Relaxed structures from a DFT study of SiI3 adsorbed on Co/Si-terminated CoSi(100)

They can include metastable forms and reference structures, such as a clean host or a free molecule. Learned potentials proposed many of the starting structures, and made any amorphous part.

A slab (Co48I3Si49), relaxed in rev-vdW-DF2 with the first 48 atoms held:
100
Lattice="12.4992 0 0 -3.1248 9.3744 0 0 0 25" pbc="T T F"
Co 0 2.219 6
Co 6.25 2.219 6
Co 3.125 5.344 6
Co 9.374 5.344 6
Co 0 8.469 6
Co 6.25 8.469 6
Si 0.983 0 6.055
Si 7.232 0 6.055
Si 4.107 3.125 6.055
Si 10.357 3.125 6.055
Si 0.983 6.25 6.055
Si 7.232 6.25 6.055
Si 4.687 0.58 6.874
Si 10.937 0.58 6.874
Co 2.468 1.562 6.929
Co 8.718 1.562 6.929
Si 1.562 3.704 6.874
Si 7.812 3.704 6.874
Co -0.657 4.687 6.929
Co 5.593 4.687 6.929
Si -1.562 6.829 6.874
Si 4.687 6.829 6.874
Co 2.468 7.812 6.929
Co 8.718 7.812 6.929
Co 4.687 2.468 8.21
Co 10.937 2.468 8.21
Co 1.562 5.593 8.21
Co 7.812 5.593 8.21
Co -1.562 8.718 8.21
Co 4.687 8.718 8.21
Si 0.58 1.562 8.264
Si 6.829 1.562 8.264
Si 3.704 4.687 8.264
Si 9.954 4.687 8.264
Si 0.58 7.812 8.264
Si 6.829 7.812 8.264
Co 5.344 0 9.139
Co 11.594 0 9.139
Si 3.125 0.983 9.084
Si 9.374 0.983 9.084
Co 2.219 3.125 9.139
Co 8.469 3.125 9.139
Si 0 4.107 9.084
Si 6.25 4.107 9.084
Co -0.906 6.25 9.139
Co 5.344 6.25 9.139
Si 3.125 7.232 9.084
Si 9.374 7.232 9.084
Co 0.027 2.216 10.419
Co 6.257 2.215 10.422
Co 3.141 5.335 10.43
Co 9.384 5.358 10.42
Co 0.013 8.456 10.428
Co 6.259 8.468 10.431
Si 4.114 3.115 10.502
Si 10.364 3.133 10.459
Si 0.984 6.251 10.494
Si 7.234 6.258 10.495
Si -2.134 9.364 10.49
Si 4.101 9.37 10.498
Si 4.694 0.558 11.311
Si 10.95 0.571 11.303
Co 2.498 1.519 11.309
Co 8.706 1.564 11.304
Si 1.589 3.683 11.292
Si 7.817 3.7 11.3
Co -0.643 4.677 11.311
Co 5.619 4.654 11.326
Si -1.545 6.818 11.336
Si 4.694 6.808 11.31
Co 2.482 7.776 11.32
Co 8.717 7.827 11.351
Co 10.976 2.478 12.54
Co 4.748 2.479 12.631
Co 1.601 5.594 12.607
Co 7.849 5.607 12.617
Co -1.529 8.721 12.623
Co 4.728 8.723 12.62
Si 9.952 4.667 12.741
Si 0.599 1.513 12.815
Si 3.727 4.654 12.85
Si 6.855 7.773 12.845
Si 6.865 1.546 12.898
Si 0.583 7.741 12.908
Si 9.414 0.923 13.392
Co 2.212 3.044 13.399
Si 0.114 4 13.425
Co 5.338 6.173 13.429
Co 2.204 9.304 13.407
Si 3.221 0.919 13.47
Co 8.555 3.035 13.498
Si 6.38 4.05 13.492
Co -0.956 6.096 13.517
Si 3.21 7.175 13.472
Si 9.433 7.216 13.493
Co 8.413 9.345 13.557
Si 9.482 3.031 15.475
I 11.291 0.902 15.971
I -1.306 5.205 15.972
I 8.331 2.981 17.697

A slab (Co48I3Si49), relaxed in rev-vdW-DF2 with the first 48 atoms held:
100
Lattice="12.4992 0 0 -3.1248 9.3744 0 0 0 25" pbc="T T F"
Co 0 2.219 6
Co 6.25 2.219 6
Co 3.125 5.344 6
Co 9.374 5.344 6
Co 0 8.469 6
Co 6.25 8.469 6
Si 0.983 0 6.055
Si 7.232 0 6.055
Si 4.107 3.125 6.055
Si 10.357 3.125 6.055
Si 0.983 6.25 6.055
Si 7.232 6.25 6.055
Si 4.687 0.58 6.874
Si 10.937 0.58 6.874
Co 2.468 1.562 6.929
Co 8.718 1.562 6.929
Si 1.562 3.704 6.874
Si 7.812 3.704 6.874
Co -0.657 4.687 6.929
Co 5.593 4.687 6.929
Si -1.562 6.829 6.874
Si 4.687 6.829 6.874
Co 2.468 7.812 6.929
Co 8.718 7.812 6.929
Co 4.687 2.468 8.21
Co 10.937 2.468 8.21
Co 1.562 5.593 8.21
Co 7.812 5.593 8.21
Co -1.562 8.718 8.21
Co 4.687 8.718 8.21
Si 0.58 1.562 8.264
Si 6.829 1.562 8.264
Si 3.704 4.687 8.264
Si 9.954 4.687 8.264
Si 0.58 7.812 8.264
Si 6.829 7.812 8.264
Co 5.344 0 9.139
Co 11.594 0 9.139
Si 3.125 0.983 9.084
Si 9.374 0.983 9.084
Co 2.219 3.125 9.139
Co 8.469 3.125 9.139
Si 0 4.107 9.084
Si 6.25 4.107 9.084
Co -0.906 6.25 9.139
Co 5.344 6.25 9.139
Si 3.125 7.232 9.084
Si 9.374 7.232 9.084
Co 0.016 2.23 10.431
Co 6.264 2.207 10.422
Co 3.141 5.336 10.427
Co 9.386 5.337 10.424
Co 0.001 8.473 10.424
Co 6.261 8.461 10.42
Si 0.98 0.009 10.489
Si 7.23 0.001 10.489
Si 4.117 3.118 10.489
Si 10.357 3.128 10.491
Si 7.237 6.242 10.493
Si 0.989 6.259 10.47
Si 4.706 0.57 11.32
Si 10.936 0.564 11.295
Co 8.726 1.532 11.309
Co 2.465 1.571 11.336
Si 1.585 3.703 11.312
Si 7.82 3.682 11.305
Co 5.636 4.647 11.3
Co -0.649 4.704 11.346
Si -1.567 6.814 11.327
Si 4.71 6.811 11.283
Co 2.47 7.795 11.334
Co 8.726 7.787 11.299
Co 4.731 2.465 12.609
Co 10.961 2.461 12.601
Co 1.625 5.611 12.629
Co 7.884 5.619 12.623
Co -1.562 8.708 12.612
Co 4.732 8.729 12.592
Si 0.537 7.842 12.733
Si 3.769 4.625 12.818
Si 9.982 4.66 12.822
Si 0.615 1.516 12.865
Si 6.839 1.502 12.906
Si 6.85 7.801 12.855
Co 8.452 3.064 13.407
Si 0.026 3.954 13.406
Co 5.354 6.173 13.382
Si 3.284 7.147 13.441
Co 8.443 9.331 13.409
Si 9.444 0.93 13.466
Si 3.172 0.957 13.473
Co 2.193 3.083 13.518
Si 6.352 4.052 13.468
Si 9.39 7.224 13.504
Co 2.161 9.256 13.504
Co -0.799 6.121 13.643
Si 1.166 5.986 14.802
I -2.077 6.484 15.903
I 2.156 3.82 16.044
I 2.03 8.417 15.966

A slab (Co48I3Si49), relaxed in rev-vdW-DF2 with the first 48 atoms held:
100
Lattice="12.4992 0 0 -3.1248 9.3744 0 0 0 25" pbc="T T F"
Co 0 2.219 6
Co 6.25 2.219 6
Co 3.125 5.344 6
Co 9.374 5.344 6
Co 0 8.469 6
Co 6.25 8.469 6
Si 0.983 0 6.055
Si 7.232 0 6.055
Si 4.107 3.125 6.055
Si 10.357 3.125 6.055
Si 0.983 6.25 6.055
Si 7.232 6.25 6.055
Si 4.687 0.58 6.874
Si 10.937 0.58 6.874
Co 2.468 1.562 6.929
Co 8.718 1.562 6.929
Si 1.562 3.704 6.874
Si 7.812 3.704 6.874
Co -0.657 4.687 6.929
Co 5.593 4.687 6.929
Si -1.562 6.829 6.874
Si 4.687 6.829 6.874
Co 2.468 7.812 6.929
Co 8.718 7.812 6.929
Co 4.687 2.468 8.21
Co 10.937 2.468 8.21
Co 1.562 5.593 8.21
Co 7.812 5.593 8.21
Co -1.562 8.718 8.21
Co 4.687 8.718 8.21
Si 0.58 1.562 8.264
Si 6.829 1.562 8.264
Si 3.704 4.687 8.264
Si 9.954 4.687 8.264
Si 0.58 7.812 8.264
Si 6.829 7.812 8.264
Co 5.344 0 9.139
Co 11.594 0 9.139
Si 3.125 0.983 9.084
Si 9.374 0.983 9.084
Co 2.219 3.125 9.139
Co 8.469 3.125 9.139
Si 0 4.107 9.084
Si 6.25 4.107 9.084
Co -0.906 6.25 9.139
Co 5.344 6.25 9.139
Si 3.125 7.232 9.084
Si 9.374 7.232 9.084
Co 0.01 2.216 10.424
Co 6.266 2.22 10.426
Co 3.152 5.341 10.404
Co 9.386 5.338 10.432
Co 0.005 8.476 10.434
Co 6.265 8.46 10.43
Si 0.981 0.001 10.506
Si 4.117 3.119 10.483
Si 10.359 3.115 10.499
Si 0.986 6.264 10.457
Si 7.237 6.25 10.499
Si 4.112 9.37 10.488
Si 4.681 0.572 11.314
Si 10.947 0.55 11.313
Co 8.738 1.522 11.317
Co 2.464 1.569 11.348
Si 1.579 3.703 11.269
Si 7.83 3.688 11.304
Co -0.648 4.681 11.315
Co 5.619 4.676 11.325
Si -1.545 6.81 11.338
Si 4.709 6.815 11.324
Co 2.473 7.802 11.275
Co 8.736 7.771 11.329
Co 1.612 5.621 12.538
Co 4.725 2.478 12.604
Co 10.986 2.465 12.622
Co 7.864 5.606 12.63
Co -1.524 8.727 12.628
Co 4.714 8.719 12.611
Si 3.718 4.652 12.742
Si 6.85 1.524 12.842
Si 0.587 7.789 12.817
Si 0.631 1.513 12.904
Si 9.981 4.659 12.851
Si 6.826 7.748 12.91
Co 8.468 3.05 13.403
Si 0.1 3.994 13.381
Si 3.162 7.206 13.409
Co 2.178 9.322 13.432
Co 8.458 9.293 13.419
Si 9.468 0.909 13.47
Si 3.197 0.977 13.528
Co 2.225 3.116 13.498
Si 6.36 4.026 13.463
Co -0.841 6.096 13.537
Co 5.286 6.102 13.525
Si 9.487 7.177 13.486
Si 2.276 4.023 15.482
I 4.472 5.704 15.982
I 0.118 5.796 15.952
I 2.213 2.854 17.694

A slab (Co48I3Si49), relaxed in rev-vdW-DF2 with the first 48 atoms held:
100
Lattice="12.4992 0 0 -3.1248 9.3744 0 0 0 25" pbc="T T F"
Co 0 2.219 6
Co 6.25 2.219 6
Co 3.125 5.344 6
Co 9.374 5.344 6
Co 0 8.469 6
Co 6.25 8.469 6
Si 0.983 0 6.055
Si 7.232 0 6.055
Si 4.107 3.125 6.055
Si 10.357 3.125 6.055
Si 0.983 6.25 6.055
Si 7.232 6.25 6.055
Si 4.687 0.58 6.874
Si 10.937 0.58 6.874
Co 2.468 1.562 6.929
Co 8.718 1.562 6.929
Si 1.562 3.704 6.874
Si 7.812 3.704 6.874
Co -0.657 4.687 6.929
Co 5.593 4.687 6.929
Si -1.562 6.829 6.874
Si 4.687 6.829 6.874
Co 2.468 7.812 6.929
Co 8.718 7.812 6.929
Co 4.687 2.468 8.21
Co 10.937 2.468 8.21
Co 1.562 5.593 8.21
Co 7.812 5.593 8.21
Co -1.562 8.718 8.21
Co 4.687 8.718 8.21
Si 0.58 1.562 8.264
Si 6.829 1.562 8.264
Si 3.704 4.687 8.264
Si 9.954 4.687 8.264
Si 0.58 7.812 8.264
Si 6.829 7.812 8.264
Co 5.344 0 9.139
Co 11.594 0 9.139
Si 3.125 0.983 9.084
Si 9.374 0.983 9.084
Co 2.219 3.125 9.139
Co 8.469 3.125 9.139
Si 0 4.107 9.084
Si 6.25 4.107 9.084
Co -0.906 6.25 9.139
Co 5.344 6.25 9.139
Si 3.125 7.232 9.084
Si 9.374 7.232 9.084
Co 0.016 2.211 10.427
Co 6.261 2.212 10.424
Co 3.137 5.337 10.42
Co 9.376 5.348 10.424
Co 0.014 8.457 10.422
Co 6.265 8.48 10.43
Si 7.232 0.003 10.491
Si 4.113 3.118 10.493
Si 10.364 3.134 10.47
Si 0.98 6.25 10.489
Si 7.23 6.259 10.489
Si -2.133 9.367 10.489
Si 4.695 0.557 11.305
Si 10.96 0.578 11.312
Co 2.511 1.522 11.3
Co 8.725 1.579 11.346
Si 1.585 3.686 11.283
Si 7.808 3.689 11.328
Co -0.655 4.67 11.334
Co 5.601 4.662 11.299
Si -1.544 6.819 11.321
Si 4.687 6.814 11.295
Co 2.476 7.782 11.309
Co 8.715 7.821 11.337
Co 4.759 2.494 12.623
Co 11 2.486 12.629
Co 1.607 5.604 12.592
Co 7.812 5.583 12.612
Co -1.519 8.715 12.609
Co 4.711 8.711 12.601
Si 9.911 4.718 12.733
Si 0.644 1.5 12.818
Si 6.858 1.535 12.822
Si 3.724 4.676 12.855
Si 0.589 7.752 12.906
Si 6.865 7.766 12.865
Si 9.401 0.83 13.406
Co 2.229 3.049 13.382
Si 0.158 4.023 13.441
Co 5.318 6.206 13.409
Co 2.202 9.314 13.407
Si 3.228 0.927 13.468
Si 6.265 4.099 13.504
Co -0.964 6.132 13.504
Si 3.194 7.179 13.466
Si 9.422 7.208 13.473
Co 8.442 9.333 13.518
Co 8.576 2.996 13.643
Si 10.542 2.862 14.801
I 7.301 3.361 15.902
I 11.531 0.698 16.044
I -1.098 5.29 15.967
